Relaxed structures: P4/nmm PrSF(001) on P63/mmc MoSe2(0001)

3 cells of PrSF(001) on 5 of MoSe2(0001), with [110] along [1-100]; the film is strained by +2.1% and −1.8% in the plane and +0.0% along its normal. The learned potential PET-MAD placed the film on the substrate, for up to three pairs of terminations. DFT then relaxed up to 6 Å on each side of the interface, with the rest of the substrate held and the rest of the film rigid, and the same atoms of each slab alone.

The interface (18 F, 20 Mo, 18 Pr, 18 S and 40 Se atoms), relaxed in r2SCAN+rVV10:
114
Lattice="0 5.733 0 -8.2749 -2.8665 0 0 0 60.48" pbc="T T F"
Se -6.615 -1.911 7.608
Se -8.27 0.955 7.608
Se -4.96 0.955 7.608
Se -1.65 0.955 7.608
Se -3.305 3.822 7.608
Mo -8.272 -0.956 9.263
Mo -4.962 -0.956 9.263
Mo -6.617 1.91 9.263
Mo -3.307 1.91 9.263
Mo -1.652 4.777 9.263
Se -6.617 -1.912 10.911
Se -8.273 0.954 10.911
Se -4.963 0.954 10.911
Se -1.653 0.954 10.911
Se -3.308 3.821 10.911
Se -4.965 -0.956 14.196
Se -6.62 1.911 14.196
Se -3.31 1.911 14.196
Se 0 1.911 14.196
Se -1.655 4.777 14.196
Mo -6.62 -1.911 15.856
Mo -4.965 0.956 15.856
Mo -1.655 0.956 15.856
Mo -3.31 3.822 15.856
Mo 0 3.822 15.856
Se -4.965 -0.956 17.515
Se -6.62 1.911 17.515
Se -3.31 1.911 17.515
Se 0 1.911 17.515
Se -1.655 4.777 17.515
Se -6.62 -1.911 20.759
Se -4.965 0.956 20.759
Se -1.655 0.956 20.759
Se -3.31 3.822 20.759
Se 0 3.822 20.759
Mo -4.965 -0.956 22.419
Mo -6.62 1.911 22.419
Mo -3.31 1.911 22.419
Mo 0 1.911 22.419
Mo -1.655 4.777 22.419
Se -6.62 -1.911 24.078
Se -4.965 0.956 24.078
Se -1.655 0.956 24.078
Se -3.31 3.822 24.078
Se 0 3.822 24.078
Se -8.272 -0.998 27.305
Se -4.965 -0.992 27.305
Se -6.62 1.867 27.305
Se -3.309 1.88 27.306
Se -1.652 4.744 27.305
Mo -6.617 -1.956 28.961
Mo -4.963 0.919 28.962
Mo -1.654 0.922 28.961
Mo -3.309 3.794 28.959
Mo -0.001 3.778 28.961
Se -8.268 -1.006 30.616
Se -4.968 -0.992 30.617
Se -6.623 1.857 30.616
Se -3.309 1.89 30.616
Se -1.651 4.747 30.617
S -3.466 0.322 33.853
S -6.224 3.224 33.866
S -0.709 3.214 33.863
Pr -6.224 0.336 34.766
Pr -0.709 0.337 34.767
Pr -3.466 3.204 34.766
F -4.845 1.768 36.346
F -2.088 1.768 36.348
F -7.606 -1.095 36.354
F -4.844 -1.096 36.356
F -7.603 1.771 36.351
F -2.088 4.636 36.354
Pr -3.466 0.335 37.924
Pr -6.225 3.203 37.922
Pr -0.708 3.202 37.923
S -6.225 0.336 38.777
S -0.708 0.336 38.777
S -3.466 3.202 38.777
S -3.467 0.335 40.845
S -6.226 3.202 40.845
S -0.709 3.202 40.845
Pr -6.227 0.335 41.696
Pr -0.71 0.335 41.696
Pr -3.469 3.202 41.696
F -7.605 -1.099 43.275
F -4.847 -1.097 43.276
F -7.605 1.77 43.276
F -4.847 1.767 43.275
F -2.089 1.77 43.276
F -2.089 4.634 43.275
Pr -3.467 0.336 44.855
Pr -6.225 3.203 44.855
Pr -0.709 3.203 44.855
S -6.225 0.336 45.706
S -0.708 0.336 45.706
S -3.466 3.202 45.706
S -3.467 0.335 47.774
S -6.226 3.202 47.774
S -0.709 3.202 47.774
Pr -6.227 0.333 48.645
Pr -0.711 0.333 48.645
Pr -3.469 3.199 48.645
F -7.598 -1.105 50.27
F -4.845 -1.103 50.27
F -7.603 1.763 50.27
F -4.839 1.761 50.27
F -2.086 1.763 50.27
F -2.081 4.628 50.27
Pr -3.465 0.325 51.91
Pr -6.223 3.191 51.91
Pr -0.706 3.191 51.91
S -6.221 0.329 52.84
S -0.705 0.329 52.84
S -3.463 3.196 52.84

The strained slab of P4/nmm PrSF(001) alone (18 F, 18 Pr and 18 S atoms), relaxed in r2SCAN+rVV10:
54
Lattice="0 5.733 0 -8.2749 -2.8665 0 0 0 33.6" pbc="T T F"
S -3.466 0.318 7.353
S -6.224 3.184 7.353
S -0.708 3.184 7.353
Pr -6.224 0.318 8.286
Pr -0.708 0.318 8.286
Pr -3.466 3.184 8.286
F -7.605 -1.115 9.871
F -4.844 -1.115 9.872
F -7.602 1.752 9.872
F -4.846 1.752 9.871
F -2.086 1.752 9.872
F -2.088 4.618 9.871
Pr -3.466 0.319 11.447
Pr -6.224 3.186 11.447
Pr -0.708 3.186 11.447
S -6.224 0.32 12.302
S -0.708 0.32 12.302
S -3.466 3.186 12.302
S -3.467 0.32 14.37
S -6.225 3.186 14.37
S -0.709 3.186 14.37
Pr -6.226 0.319 15.221
Pr -0.71 0.32 15.221
Pr -3.468 3.186 15.221
F -7.605 -1.115 16.8
F -4.847 -1.112 16.801
F -7.605 1.754 16.801
F -4.847 1.751 16.8
F -2.088 1.754 16.801
F -2.088 4.618 16.8
Pr -3.467 0.321 18.38
Pr -6.225 3.187 18.38
Pr -0.708 3.187 18.38
S -6.224 0.32 19.23
S -0.708 0.32 19.23
S -3.466 3.186 19.23
S -3.467 0.32 21.299
S -6.225 3.186 21.299
S -0.709 3.186 21.299
Pr -6.227 0.317 22.169
Pr -0.711 0.317 22.169
Pr -3.469 3.184 22.169
F -7.597 -1.121 23.794
F -4.844 -1.119 23.795
F -7.603 1.748 23.795
F -4.839 1.746 23.794
F -2.086 1.748 23.795
F -2.081 4.612 23.794
Pr -3.464 0.309 25.435
Pr -6.223 3.175 25.435
Pr -0.706 3.175 25.435
S -6.221 0.314 26.365
S -0.704 0.313 26.365
S -3.463 3.18 26.365
